Relaxed point defects in LaCuOTe (P4/nmm)

Each is one defect in a periodic cell, named by the atoms that it adds and removes. Nearby atoms may have rearranged, and its site needn't be the most stable one. Unless it was free, the lattice is the bulk crystal's, which may come from another functional.

Te in place of one La atom (Cu16La15O16Te17, charge -2, atomic moments summing to 0.7 μB), loosely relaxed in r2SCAN:
64
Lattice="-8.3561 -8.3561 0 8.3561 -8.3561 0 0 -8.3561 9.3783" pbc="T T T"
Cu 3.145 -11.576 0.027
Cu -5.194 -11.408 0.033
Cu -7.304 -9.368 0.028
Cu -5.281 -7.328 0.029
Cu -0.886 -15.672 0.076
Cu -3.084 -13.446 0.07
Cu -3.232 -9.489 0.068
Cu 5.262 -9.542 0.078
Cu -3.227 -5.135 0.059
Te -1.025 -13.57 1.647
Te -1.043 -9.4 1.565
Te 3.106 -9.401 1.587
Te -1.038 -5.22 1.559
Te 3.109 -5.22 1.587
Te 3.075 -13.625 1.683
Te -5.273 -9.366 1.707
Te 7.32 -9.412 1.66
La -3.13 -11.505 3.448
La -3.119 -15.669 3.511
La -7.327 -11.478 3.478
La 1.031 -11.5 3.472
La 5.225 -11.477 3.451
La -3.088 -7.316 3.484
La 1.046 -7.312 3.505
Te 1.182 -15.662 3.723
O 5.295 -13.485 4.613
O -5.231 -11.504 4.643
O 3.122 -11.477 4.644
O -3.06 -9.501 4.617
O 1.019 -17.853 4.698
O -3.177 -13.54 4.657
O 1.02 -13.489 4.688
O -1.048 -11.484 4.671
O 7.306 -11.496 4.675
O 1.029 -9.395 4.674
O 5.178 -9.441 4.66
O -1.036 -7.314 4.676
O 3.119 -7.312 4.665
O 1.028 -5.231 4.674
O -1.402 -15.668 4.992
O 3.874 -15.671 5.199
La 3.164 -17.718 5.807
La -5.234 -13.558 5.833
La 3.167 -13.622 5.805
La 3.122 -9.422 5.835
La -1.077 -17.749 5.857
La -1.078 -13.586 5.854
La 7.286 -13.562 5.855
La -1.068 -9.422 5.857
Te 1.049 -15.663 7.644
Te -3.193 -19.834 7.693
Te -7.291 -15.684 7.711
Te -3.2 -11.498 7.693
Te 1.01 -19.844 7.791
Te -3.182 -15.67 7.848
Te 1.021 -11.478 7.796
Te 5.335 -15.672 7.949
Cu 1.047 -17.655 9.338
Cu -0.97 -15.666 9.31
Cu 3.058 -15.658 9.311
Cu 1.052 -13.664 9.328
Cu 1.049 -21.981 9.361
Cu -1.173 -19.914 9.372
Cu -1.172 -11.415 9.369

Te in place of one La atom (Cu16La15O16Te17, charge -4, atomic moments summing to 0.6 μB), loosely relaxed in r2SCAN:
64
Lattice="-8.3561 -8.3561 0 8.3561 -8.3561 0 0 -8.3561 9.3783" pbc="T T T"
Cu -3.181 -13.3 0.007
Cu -1.258 -11.476 0.019
Cu -5.019 -11.39 0.016
Cu -3.091 -9.554 0.047
Cu -5.397 -7.254 0.141
Cu 1.029 -13.812 0.156
Cu 3.226 -11.517 0.188
Cu -3.24 -5.118 0.187
Te 7.23 -9.73 1.056
Te -1.127 -13.543 1.578
Te -5.146 -9.386 1.638
Te -0.962 -9.357 1.579
Te 3.099 -5.182 1.577
Te 3.168 -9.319 1.671
Te -1.031 -5.243 1.661
Te 3.063 -13.6 1.799
Te 0.315 -16.319 3.198
La 5.259 -11.446 3.444
La 1.028 -11.498 3.495
La -3.089 -11.441 3.452
La -3.135 -7.313 3.506
La 1.084 -7.256 3.509
La -2.937 -15.621 3.566
La -7.279 -11.26 3.55
O -3.13 -13.467 4.634
O 5.292 -13.527 4.612
O -5.118 -11.468 4.619
O 7.298 -11.47 4.615
O 3.165 -11.42 4.596
O 5.226 -9.404 4.616
O -5.187 -15.618 4.65
O -7.284 -13.517 4.653
O -1.045 -11.391 4.68
O -3.029 -9.395 4.684
O 1.063 -9.347 4.668
O -0.998 -7.278 4.683
O 3.405 -15.702 4.843
O 1.004 -13.314 4.831
O 1.155 -18.277 5.37
O -1.572 -15.559 5.373
La 3.082 -13.62 5.701
La -5.184 -13.509 5.791
La 7.338 -13.503 5.801
La 3.183 -9.368 5.786
La -0.983 -17.688 5.907
La 3.21 -17.714 5.922
La -1.013 -13.506 5.916
La -1.012 -9.367 5.874
Te -3.122 -19.778 7.545
Te -7.275 -15.661 7.658
Te 1.055 -15.689 7.732
Te -3.206 -11.515 7.722
Te 1.218 -11.531 7.724
Te 5.253 -15.495 7.753
Te 1.062 -20.024 7.99
Te -3.303 -15.619 7.961
Cu -0.991 -11.969 9.002
Cu -7.071 -17.753 9.239
Cu 4.95 -17.646 9.164
Cu -0.956 -24.043 9.305
Cu 1.167 -17.8 9.337
Cu 3.125 -15.663 9.329
Cu -1.072 -15.605 9.295
Cu 0.969 -13.674 9.355

Te in place of one Cu atom (Cu15La16O16Te17, charge +1), loosely relaxed in r2SCAN:
64
Lattice="-8.3561 -8.3561 0 8.3561 -8.3561 0 0 -8.3561 9.3783" pbc="T T T"
Cu 5.207 -9.5 0.03
Cu 1.089 -9.443 0.007
Cu 3.151 -7.276 0.012
Cu 5.153 -5.323 0.021
Cu 0.983 -13.407 0.101
Cu -3.069 -9.769 0.127
Cu 1.005 -1.308 0.133
Cu -0.63 -7.332 0.245
Cu 6.899 -7.329 0.278
Cu -3.232 -4.462 0.451
Te -5.203 -9.432 1.593
Te -1.056 -5.191 1.602
Te 3.109 -5.228 1.641
Te -1.099 -13.534 1.655
Te -0.969 -9.467 1.675
Te 7.262 -9.453 1.69
Te 3.138 -9.347 1.667
Te 3.019 -13.337 1.812
La -7.292 -11.499 3.408
La -3.138 -11.48 3.444
La -3.134 -15.687 3.509
La 1.059 -15.666 3.458
La -3.146 -7.314 3.461
La 1.049 -7.339 3.518
La 5.192 -11.468 3.552
La 1.045 -11.443 3.587
O 1.074 -17.768 4.602
O -1.016 -15.688 4.617
O -5.223 -11.475 4.616
O 7.324 -11.523 4.636
O -3.141 -9.395 4.642
O 1.035 -5.24 4.635
O -3.136 -17.759 4.722
O -5.22 -15.696 4.728
O 3.133 -15.672 4.659
O -3.119 -13.595 4.651
O 1.049 -13.589 4.686
O 5.208 -13.6 4.665
O -1.072 -11.492 4.689
O -1.068 -7.326 4.65
O 3.13 -11.452 4.781
O 1.055 -9.374 4.768
La -5.23 -13.54 5.738
La -0.983 -17.82 5.763
La 3.13 -17.773 5.797
La -1.041 -13.609 5.811
La 7.303 -13.59 5.801
La -1.088 -9.424 5.834
La 3.129 -13.594 5.856
La 3.155 -9.4 5.929
Te -3.114 -19.979 7.717
Te 1.053 -19.86 7.694
Te 1.116 -15.711 7.73
Te 5.203 -15.741 7.744
Te -3.154 -11.509 7.655
Te 1.024 -11.548 7.72
Te -2.553 -15.967 7.818
Te -7.729 -15.763 7.951
Te -5.048 -15.025 8.585
Cu -1.013 -19.842 9.325
Cu 3.103 -19.636 9.312
Cu 3.13 -11.52 9.331
Cu -1.069 -11.419 9.315
Cu 1.061 -13.619 9.366

La in place of one O atom (Cu16La17O15Te16, charge +3), loosely relaxed in r2SCAN:
64
Lattice="-8.3561 -8.3561 0 8.3561 -8.3561 0 0 -8.3561 9.3783" pbc="T T T"
Cu -5.252 -11.454 0.015
Cu 3.08 -11.521 0.013
Cu -3.128 -5.325 0.041
Cu 1.162 -1.17 0.001
Cu -3.124 -9.317 0.052
Cu 1.085 -9.711 0.205
Cu 3.357 -7.321 0.151
Cu 1.081 -4.892 0.222
Cu -1.43 -7.318 0.268
Te -1.125 -13.479 1.46
Te 7.245 -9.487 1.455
Te 3.172 -13.571 1.663
Te -5.178 -9.403 1.668
Te -1.063 -9.434 1.712
Te 3.208 -9.446 1.665
Te -1.07 -5.189 1.707
Te 3.205 -5.183 1.663
La 0.854 -15.662 2.469
La 1.07 -7.314 3.445
La -3.065 -15.669 3.481
La -7.281 -11.506 3.527
La -3.094 -11.503 3.454
La 1.075 -11.475 3.528
La 5.262 -11.479 3.453
La -3.08 -7.314 3.507
O -0.854 -15.667 4.524
O -1.032 -19.842 4.686
O -3.082 -17.732 4.683
O -3.083 -13.606 4.685
O 5.23 -13.555 4.701
O -5.169 -11.569 4.686
O -1.031 -11.496 4.688
O 3.187 -11.414 4.687
O -3.124 -9.429 4.703
O 1.064 -9.386 4.682
O -1.03 -7.314 4.685
O 3.16 -7.312 4.651
O 1.063 -5.24 4.681
O 1.122 -17.832 4.817
O 1.12 -13.507 4.816
La 1.313 -15.67 5.456
La -1.144 -17.886 5.904
La -5.219 -13.651 5.866
La 7.344 -13.597 5.858
La -1.145 -13.451 5.906
La -1.009 -9.384 5.861
La 3.14 -9.331 5.865
La 3.336 -18.089 6.01
La 3.333 -13.252 6.01
Te 5.084 -15.673 7.544
Te 1.071 -19.861 7.687
Te -3.13 -15.676 7.694
Te 1.081 -11.469 7.689
Te -3.101 -19.787 7.828
Te -3.109 -11.553 7.839
Te -7.378 -15.668 7.901
Te 0.932 -15.659 8.386
Cu 5.111 -13.684 9.246
Cu -0.945 -19.687 9.32
Cu 5.136 -17.651 9.258
Cu 6.983 -15.648 9.326
Cu -0.939 -11.636 9.316
Cu 1.144 -21.811 9.37
Cu -5.154 -15.658 9.352

La in place of one O atom (Cu16La17O15Te16, charge -1), loosely relaxed in r2SCAN:
64
Lattice="-8.3561 -8.3561 0 8.3561 -8.3561 0 0 -8.3561 9.3783" pbc="T T T"
Cu 1.048 -13.397 0.043
Cu -3.082 -9.277 0.024
Cu 7.272 -7.329 0.005
Cu -3.082 -5.377 0.027
Cu 3.318 -7.302 0.129
Cu 1.04 -1.28 0.056
Cu 1.081 -9.574 0.193
Cu -1.271 -7.328 0.167
Cu 1.054 -5.037 0.188
Te -1.229 -13.436 1.431
Te 7.132 -9.549 1.448
Te 3.168 -13.589 1.619
Te -5.185 -9.385 1.61
Te 3.164 -9.454 1.743
Te -1.082 -9.412 1.749
Te -1.087 -5.22 1.746
Te 3.149 -5.159 1.741
La 0.661 -15.663 2.644
La -3.198 -15.662 3.463
La 1.088 -11.557 3.514
La -7.269 -11.416 3.515
La 1.033 -7.309 3.538
La 5.218 -11.537 3.592
La -3.141 -11.436 3.592
La -3.157 -7.31 3.699
O 0.845 -17.65 4.294
O 0.844 -13.68 4.293
O -1.105 -15.664 4.447
O -1.011 -19.835 4.711
O -7.282 -13.57 4.709
O -3.142 -13.581 4.674
O -1.013 -11.495 4.709
O 1.074 -9.404 4.708
O 5.216 -9.39 4.671
O 3.118 -7.308 4.699
O 5.332 -13.573 4.79
O 3.146 -11.535 4.765
O -5.211 -11.438 4.767
O -3.024 -9.402 4.791
O -0.994 -7.31 4.78
La 1.827 -15.667 5.273
La -1.003 -17.702 5.748
La -1.004 -13.627 5.749
La -5.216 -13.567 5.867
La 7.388 -13.555 5.923
La -0.969 -9.422 5.924
La 3.142 -9.408 5.864
La 3.388 -17.811 6.266
La 3.386 -13.522 6.262
Te -3.052 -15.669 7.623
Te 1.066 -19.774 7.675
Te 5.283 -15.665 7.742
Te 1.067 -11.565 7.665
Te -3.089 -19.73 7.767
Te -3.095 -11.608 7.784
Te -7.235 -15.682 7.899
Te 1.037 -15.667 8.217
Cu -0.951 -19.612 9.29
Cu 4.983 -17.781 9.254
Cu 4.957 -13.548 9.254
Cu -0.944 -11.716 9.301
Cu 3.115 -11.52 9.345
Cu 3.082 -19.815 9.359
Cu -4.995 -15.656 9.366

La in place of one O atom (Cu16La17O15Te16, charge -2, atomic moments summing to 0.5 μB), loosely relaxed in r2SCAN:
64
Lattice="-8.3561 -8.3561 0 8.3561 -8.3561 0 0 -8.3561 9.3783" pbc="T T T"
Cu 1.043 -13.322 0.089
Cu 1.062 -9.553 0.146
Cu -3.094 -9.267 0.059
Cu 3.28 -7.33 0.09
Cu 7.217 -7.323 0.069
Cu -3.092 -5.381 0.058
Cu 1.045 -1.353 0.102
Cu -1.256 -7.33 0.171
Cu 1.059 -5.045 0.166
Te -1.239 -13.385 1.439
Te 7.112 -9.597 1.431
Te 3.165 -13.589 1.63
Te -5.191 -9.395 1.628
Te 3.136 -9.458 1.729
Te 3.132 -5.171 1.733
Te -1.075 -9.402 1.762
Te -1.077 -5.22 1.75
La 0.638 -15.669 2.599
La -3.202 -15.664 3.443
La 1.092 -11.564 3.518
La -7.263 -11.409 3.518
La 1.02 -7.309 3.542
La 5.219 -11.538 3.592
La -3.14 -11.433 3.597
La -3.23 -7.307 3.696
O 0.85 -17.64 4.282
O 0.849 -13.687 4.281
O -1.138 -15.665 4.434
O -1.004 -19.826 4.711
O -7.28 -13.572 4.717
O -3.145 -13.584 4.669
O -1.006 -11.501 4.712
O 1.077 -9.4 4.717
O 5.214 -9.389 4.667
O 3.117 -7.308 4.704
O 5.349 -13.562 4.787
O -5.21 -11.45 4.766
O 3.148 -11.52 4.76
O -3.01 -9.408 4.791
O -0.992 -7.308 4.787
La 1.932 -15.66 5.22
La -0.985 -17.683 5.727
La -0.987 -13.647 5.726
La -5.209 -13.565 5.869
La 7.388 -13.554 5.917
La -0.97 -9.418 5.919
La 3.149 -9.408 5.868
La 3.409 -17.772 6.282
La 3.418 -13.551 6.283
Te -3.054 -15.672 7.634
Te 1.085 -11.572 7.639
Te 1.076 -19.764 7.656
Te -3.074 -19.719 7.775
Te 5.302 -15.662 7.762
Te -3.078 -11.625 7.776
Te -7.26 -15.671 7.959
Te 1.007 -15.654 8.164
Cu 4.94 -17.797 9.228
Cu -0.925 -19.588 9.304
Cu 4.943 -13.548 9.263
Cu -0.912 -11.734 9.284
Cu 3.095 -19.841 9.363
Cu -4.985 -15.671 9.377
Cu 3.111 -11.506 9.358

La in place of one Te atom (Cu16La17O16Te15, charge +1, atomic moments summing to 0.9 μB), loosely relaxed in r2SCAN:
64
Lattice="-8.3561 -8.3561 0 8.3561 -8.3561 0 0 -8.3561 9.3783" pbc="T T T"
Cu 3.244 -11.485 0.04
Cu -4.857 -7.362 -0.001
Cu 1.052 -13.126 0.063
Cu -7.31 -9.218 0.052
Cu -3.094 -4.957 0.143
Cu -2.33 -7.291 0.626
Cu 0.982 -10.58 0.671
Te 3.02 -9.191 1.361
Te -0.796 -5.346 1.356
Te -1.011 -13.593 1.621
Te 3.156 -13.607 1.595
Te -5.205 -9.39 1.635
Te 7.286 -9.424 1.624
Te 3.186 -5.183 1.594
Te -1.165 -9.495 1.736
La -3.141 -15.622 3.434
La -7.258 -11.504 3.433
La 5.195 -11.527 3.432
La 1.067 -15.654 3.484
La -3.126 -11.506 3.544
La 1.078 -7.289 3.54
La 1.071 -11.508 3.615
La -3.128 -7.298 3.628
O 7.315 -11.546 4.532
O 5.173 -9.407 4.529
O 1.084 -17.757 4.595
O -1.04 -15.641 4.585
O 3.125 -15.651 4.733
O -5.2 -15.64 4.674
O -7.276 -13.554 4.674
O -3.114 -13.582 4.694
O 1.079 -13.602 4.731
O 5.244 -13.559 4.673
O -5.216 -11.477 4.688
O -1.025 -11.483 4.733
O 3.16 -11.481 4.681
O -3.11 -9.397 4.738
O 1.077 -9.373 4.692
O -1.004 -7.289 4.702
La -1.076 -17.788 5.607
La 7.342 -13.544 5.845
La 3.166 -9.379 5.841
La 3.147 -17.73 5.853
La -5.195 -13.559 5.855
La -1.003 -13.577 5.864
La 3.136 -13.587 5.942
La -1.008 -9.379 5.893
Te 0.973 -19.607 7.605
Te -2.922 -15.736 7.556
Te -3.132 -19.845 7.657
Te 5.404 -15.672 7.723
Te -3.156 -11.501 7.676
Te 1.032 -11.292 7.768
Te -7.129 -15.462 7.869
Cu 1.512 -13.588 8.728
La 0.414 -16.265 8.816
Cu 3.154 -15.287 8.846
Cu -5.175 -19.816 9.336
Cu -3.195 -17.874 9.347
Cu 5.253 -17.814 9.336
Cu -1.128 -11.458 9.345
Cu -0.906 -24.071 9.372
Cu -3.081 -21.91 9.352
Cu -1.203 -19.911 9.371

La in place of one Te atom (Cu16La17O16Te15, charge +3), loosely relaxed in r2SCAN:
64
Lattice="-8.3561 -8.3561 0 8.3561 -8.3561 0 0 -8.3561 9.3783" pbc="T T T"
Cu 1.037 -13.515 0.009
Cu 3.037 -11.551 0.047
Cu 5.339 -9.349 0.046
Cu -5.085 -7.312 0
Cu 2.379 -7.31 0
Cu -0.973 -3.046 0.047
Cu 1.047 -1.122 0.009
Cu -3.018 -13.626 0.088
Cu -0.968 -11.576 0.084
Cu -5.311 -11.418 0.05
Cu -3.226 -9.342 0.062
Cu -0.213 -7.301 0.061
Cu -3.24 -5.268 0.07
Te -1.015 -5.235 1.549
Te -1.013 -9.377 1.551
Te 3.126 -9.381 1.551
Te 3.122 -5.236 1.564
Te -0.99 -13.627 1.725
Te 3.084 -13.602 1.692
Te -5.261 -9.375 1.694
Te 7.359 -9.364 1.708
La 1.099 -15.677 3.312
La -3.13 -11.489 3.357
La 5.22 -11.489 3.355
La -3.132 -15.673 3.522
La -7.302 -11.55 3.512
La 1.052 -11.434 3.513
La -3.128 -7.312 3.515
La 1.058 -7.311 3.46
O -3.157 -13.563 4.64
O 5.251 -13.557 4.626
O -5.199 -11.54 4.643
O 7.291 -11.544 4.634
O -1.063 -11.437 4.637
O 3.154 -11.441 4.646
O -3.104 -9.422 4.63
O 5.195 -9.421 4.644
O -5.204 -15.668 4.676
O 1.05 -9.388 4.696
O -1.061 -7.312 4.679
O 1.049 -5.236 4.701
O 3.012 -15.667 4.93
O 1.047 -17.624 5.049
O -0.914 -15.667 5.048
O 1.049 -13.717 5.055
La -1.253 -17.999 5.886
La 3.33 -17.963 5.875
La -5.23 -13.62 5.884
La 7.315 -13.625 5.874
La 3.335 -13.372 5.877
La -1.252 -13.336 5.89
La -1.036 -9.356 5.873
La 3.122 -9.358 5.885
La 1.003 -15.671 6.505
Te 1.029 -19.838 7.739
Te 1.043 -11.507 7.732
Te -2.967 -15.662 7.796
Te 5.019 -15.655 7.8
Te -3.131 -19.851 7.896
Te -7.329 -15.674 7.856
Te -3.143 -11.489 7.885
Cu 1.06 -17.707 9.146
Cu 1.077 -13.623 9.159
Cu 7.138 -15.667 9.372

La in place of one Te atom (Cu16La17O16Te15, charge +5), relaxed in r2SCAN:
64
Lattice="-8.3561 -8.3561 0 8.3561 -8.3561 0 0 -8.3561 9.3783" pbc="T T T"
Cu 1.044 -13.257 0.021
Cu -4.849 -7.322 0.007
Cu 1.043 -10.458 0.441
Cu -2.085 -7.307 0.427
Cu 4.202 -7.31 0.441
Cu 1.045 -4.155 0.43
Te -0.987 -9.35 1.516
Te 3.088 -9.352 1.522
Te -0.988 -5.266 1.515
Te 3.092 -5.262 1.51
Te -1.056 -13.565 1.586
Te 3.143 -13.574 1.582
Te -5.222 -9.411 1.578
Te 7.299 -9.415 1.58
La 1.048 -15.667 3.412
La -3.135 -11.487 3.417
La 5.224 -11.491 3.42
La -3.125 -15.666 3.527
La -7.309 -11.487 3.526
La 1.047 -11.493 3.527
La -3.14 -7.312 3.525
La 1.055 -7.314 3.737
O 1.043 -17.735 4.644
O -1.026 -15.668 4.642
O 3.108 -15.667 4.643
O -3.153 -13.561 4.609
O 1.043 -13.598 4.642
O 5.243 -13.564 4.608
O -5.211 -11.51 4.609
O -1.062 -11.465 4.609
O 3.148 -11.467 4.607
O 7.298 -11.511 4.61
O -3.115 -9.415 4.608
O 5.205 -9.415 4.609
O -5.198 -15.668 4.743
O -7.309 -13.555 4.736
O 1.047 -9.425 4.734
O -1.073 -7.309 4.72
La -1.09 -17.804 5.72
La 3.174 -17.799 5.716
La -1.093 -13.53 5.714
La 3.177 -13.533 5.714
La -5.205 -13.562 5.878
La 7.293 -13.565 5.875
La -1.06 -9.41 5.872
La 3.148 -9.419 5.877
Te 1.049 -19.718 7.525
Te -2.996 -15.669 7.521
Te 5.078 -15.669 7.516
Te 1.043 -11.622 7.516
Te -3.131 -19.851 7.673
Te -3.142 -11.483 7.674
Te -7.315 -15.667 7.944
Cu -1.078 -19.967 9.24
Cu -5.175 -19.736 9.248
Cu -3.013 -21.895 9.267
Cu 3.177 -19.94 9.275
Cu -3.207 -17.851 9.327
Cu 5.314 -17.808 9.283
Cu -3.225 -13.501 9.299
Cu -1.1 -11.385 9.255
La 1.065 -15.658 9.375
Cu 6.98 -15.672 9.374
Cu 1.038 -9.72 9.368

La in place of one Te atom (Cu16La17O16Te15, charge -1), loosely relaxed in r2SCAN:
64
Lattice="-8.3561 -8.3561 0 8.3561 -8.3561 0 0 -8.3561 9.3783" pbc="T T T"
Cu 1.049 -13.162 0.011
Cu -1.024 -11.459 0.046
Cu -3.075 -5.386 0.022
Cu 5.162 -5.386 0.022
Cu -1.106 -3.278 0.016
Cu 3.104 -11.475 0.051
Cu -3.133 -9.555 0.108
Cu 5.229 -9.559 0.1
Cu -7.32 -9.04 0.147
Cu 1.076 -8.247 0.386
Te 3.116 -13.652 1.589
Te -1.023 -13.632 1.591
Te -5.22 -9.459 1.686
Te -1.021 -9.406 1.661
Te 3.123 -9.428 1.667
Te 7.306 -9.43 1.7
Te -1.077 -5.24 1.739
Te 3.175 -5.249 1.761
La -3.044 -11.573 3.4
La 5.14 -11.574 3.397
La -3.123 -15.678 3.531
La 1.058 -15.707 3.538
La -7.307 -11.561 3.474
La 1.048 -11.503 3.496
La -3.131 -7.322 3.528
La 1.051 -7.308 3.487
O -5.168 -11.592 4.609
O 7.259 -11.595 4.602
O -3.065 -9.457 4.629
O 5.161 -9.46 4.631
O 1.057 -17.814 4.729
O -5.214 -15.675 4.71
O -7.311 -13.593 4.722
O -3.107 -13.614 4.697
O 5.208 -13.622 4.692
O -1.012 -11.494 4.688
O 3.102 -11.493 4.69
O 1.05 -9.396 4.685
O -1.054 -7.326 4.704
O 1.05 -13.655 4.802
O -0.966 -15.729 4.888
O 3.053 -15.723 4.892
La -1.209 -17.982 5.746
La 3.301 -17.975 5.746
La -5.206 -13.614 5.865
La 7.295 -13.62 5.865
La -1.078 -13.507 5.926
La 3.168 -13.503 5.932
La -1.01 -9.409 5.855
La 3.1 -9.407 5.858
La 1.047 -16.116 6.997
Te -3.099 -19.932 7.782
Te 1.043 -19.504 7.759
Te -3.03 -15.829 7.788
Te 5.136 -15.831 7.792
Te -7.303 -15.448 7.841
Te -3.163 -11.584 7.789
Te 1.031 -11.164 7.893
Cu 1.034 -13.655 8.394
Cu -0.78 -15.059 8.946
Cu 2.884 -15.012 8.921
Cu 3.173 -11.759 9.317
Cu -5.116 -15.822 9.356
Cu 7.223 -15.796 9.361

La in place of one Te atom (Cu16La17O16Te15, charge -3, atomic moments summing to 1.1 μB), loosely relaxed in r2SCAN:
64
Lattice="-8.3561 -8.3561 0 8.3561 -8.3561 0 0 -8.3561 9.3783" pbc="T T T"
Cu -1.275 -11.528 0.018
Cu -3.133 -9.509 0.009
Cu -0.728 -15.658 0.135
Cu 1.035 -13.48 0.101
Cu -7.307 -9.303 0.075
Cu 1.373 -6.103 0.605
Te 3.207 -13.602 1.567
Te 7.231 -9.454 1.595
Te -5.219 -9.439 1.638
Te 3.005 -9.354 1.566
Te -1.063 -13.572 1.665
Te -1.078 -5.206 1.83
Te -1.28 -9.603 1.915
Te 3.283 -5.087 1.906
La 1.072 -15.7 3.448
La -3.192 -15.669 3.478
La -7.272 -11.507 3.518
La 1.043 -11.46 3.476
La 5.184 -11.497 3.476
La -3.118 -7.357 3.533
La 1.065 -7.301 3.543
La -3.191 -11.478 3.707
O -1.07 -15.703 4.52
O 1.063 -13.56 4.501
O 1.053 -17.769 4.62
O 3.159 -15.69 4.607
O 5.177 -9.413 4.638
O 5.248 -13.597 4.678
O -1.025 -11.485 4.745
O 3.119 -11.463 4.655
O 7.295 -11.5 4.657
O 1.065 -9.402 4.711
O -1.024 -7.328 4.721
O -5.219 -15.688 4.766
O -7.306 -13.573 4.751
O -3.157 -13.626 4.758
O -3.144 -9.381 4.826
O -5.276 -11.471 4.85
La -1.055 -17.75 5.723
La -0.969 -13.643 5.782
La 3.109 -13.62 5.765
La 3.065 -17.639 5.946
La -5.227 -13.593 5.917
La 7.29 -13.565 5.86
La -1.002 -9.418 5.912
La 3.132 -9.426 5.892
Cu 1.23 -14.952 7.497
Te -3.273 -19.902 7.728
Te -3.211 -11.543 7.721
Te 0.91 -19.815 7.785
Te -2.824 -15.77 7.812
Te 5.557 -15.735 7.813
Te -7.124 -15.583 7.818
Te 1.014 -11.417 7.85
Cu 3.165 -15.675 8.627
Cu -0.615 -13.996 8.713
Cu 2.863 -13.132 8.65
La 0.329 -16.862 9.007
Cu 3.045 -19.816 9.346
Cu 5.031 -17.854 9.343
Cu -4.899 -15.781 9.365
Cu -3.036 -13.628 9.359
Cu 5.205 -13.623 9.372
Cu -1.153 -11.564 9.357

La in place of one Te atom (Cu16La17O16Te15, charge +2, atomic moments summing to 0.4 μB), loosely relaxed in r2SCAN:
64
Lattice="-8.3561 -8.3561 0 8.3561 -8.3561 0 0 -8.3561 9.3783" pbc="T T T"
Cu -0.896 -15.667 0.043
Cu 3.302 -11.468 0.017
Cu -7.337 -9.257 0.057
Cu -3.077 -4.916 0.144
Cu -2.408 -7.251 0.642
Cu 1.025 -10.739 0.67
Te -0.785 -5.368 1.333
Te 2.999 -9.2 1.352
Te 3.156 -13.571 1.571
Te -0.986 -13.547 1.62
Te 7.276 -9.426 1.614
Te -5.209 -9.342 1.622
Te 3.21 -5.151 1.607
Te -1.153 -9.481 1.718
La -3.141 -15.62 3.432
La -7.254 -11.504 3.434
La 5.195 -11.527 3.435
La 1.077 -15.645 3.481
La -3.124 -11.491 3.541
La 1.081 -7.289 3.548
La 1.081 -11.499 3.632
La -3.131 -7.29 3.634
O 7.317 -11.549 4.524
O 5.174 -9.405 4.522
O 1.09 -17.75 4.586
O -1.034 -15.633 4.575
O -5.195 -15.641 4.676
O 3.128 -15.641 4.74
O -7.273 -13.555 4.675
O -3.111 -13.58 4.689
O 1.084 -13.595 4.739
O 5.244 -13.555 4.674
O -5.212 -11.473 4.683
O -1.022 -11.478 4.734
O 3.165 -11.479 4.687
O -3.111 -9.387 4.738
O 1.08 -9.371 4.702
O -1.005 -7.286 4.7
La -1.072 -17.788 5.594
La 3.152 -17.734 5.833
La -1.017 -13.569 5.832
La 7.342 -13.542 5.843
La 3.175 -9.38 5.848
La -5.197 -13.56 5.855
La 3.148 -13.578 5.949
La -1.007 -9.373 5.901
Te 0.982 -19.629 7.584
Te -2.905 -15.745 7.571
Te -3.139 -19.841 7.668
Te 5.376 -15.665 7.743
Te -3.143 -11.493 7.654
Te -7.156 -15.512 7.839
Te 1.042 -11.358 7.762
La 0.375 -16.336 8.875
Cu 3.129 -15.303 8.889
Cu 1.506 -13.616 8.855
Cu -1.191 -19.884 9.339
Cu 5.247 -17.815 9.326
Cu -4.899 -15.67 9.334
Cu -1.129 -11.446 9.323
Cu -3.071 -21.906 9.36
Cu 1.044 -21.59 9.373
Cu -5.208 -19.772 9.366
Cu -3.188 -17.87 9.353

La in place of one Te atom (Cu16La17O16Te15, charge +4, atomic moments summing to 0.4 μB), relaxed in r2SCAN:
64
Lattice="-8.3561 -8.3561 0 8.3561 -8.3561 0 0 -8.3561 9.3783" pbc="T T T"
Cu 1.045 -13.26 0.034
Cu -4.861 -7.329 0.024
Cu 6.974 -7.332 0.025
Cu 1.034 -1.357 0.005
Cu 1.044 -10.444 0.427
Cu -2.078 -7.31 0.421
Cu 4.183 -7.314 0.432
Cu 1.045 -4.182 0.423
Te -1.017 -9.381 1.511
Te 3.115 -9.389 1.516
Te -1.013 -5.245 1.514
Te 3.12 -5.235 1.511
Te -1.059 -13.563 1.593
Te 3.15 -13.567 1.588
Te -5.219 -9.414 1.595
Te 7.298 -9.423 1.602
La 1.049 -15.665 3.414
La -3.127 -15.666 3.523
La -7.309 -11.488 3.524
La -3.131 -11.485 3.45
La 1.046 -11.489 3.524
La 5.224 -11.489 3.455
La -3.138 -7.309 3.524
La 1.051 -7.309 3.659
O 1.047 -17.74 4.627
O -1.031 -15.665 4.626
O 3.115 -15.665 4.628
O -3.144 -13.567 4.624
O 1.047 -13.59 4.627
O 5.238 -13.571 4.628
O -5.216 -11.504 4.626
O -1.052 -11.472 4.627
O 3.139 -11.471 4.627
O 7.305 -11.504 4.629
O -3.118 -9.404 4.626
O 5.211 -9.406 4.627
O -5.206 -15.665 4.715
O -7.308 -13.563 4.713
O 1.048 -9.412 4.711
O -1.061 -7.31 4.699
La -1.064 -17.775 5.747
La 3.151 -17.774 5.744
La -1.065 -13.555 5.747
La 3.152 -13.556 5.747
La -5.217 -13.574 5.868
La 7.307 -13.577 5.866
La -1.049 -9.399 5.865
La 3.136 -9.401 5.869
Te 1.047 -19.754 7.526
Te -3.034 -15.666 7.521
Te 5.12 -15.667 7.522
Te 1.047 -11.578 7.526
Te -3.136 -19.844 7.653
Te -3.129 -11.482 7.65
Te -7.318 -15.667 7.952
Cu -1.096 -19.966 9.234
Cu 3.196 -19.951 9.246
Cu -3.021 -21.88 9.268
Cu -5.161 -19.74 9.262
Cu -3.227 -17.84 9.309
Cu 5.321 -17.825 9.29
La 1.05 -15.672 9.284
Cu -3.223 -13.495 9.291
Cu -1.106 -11.385 9.263
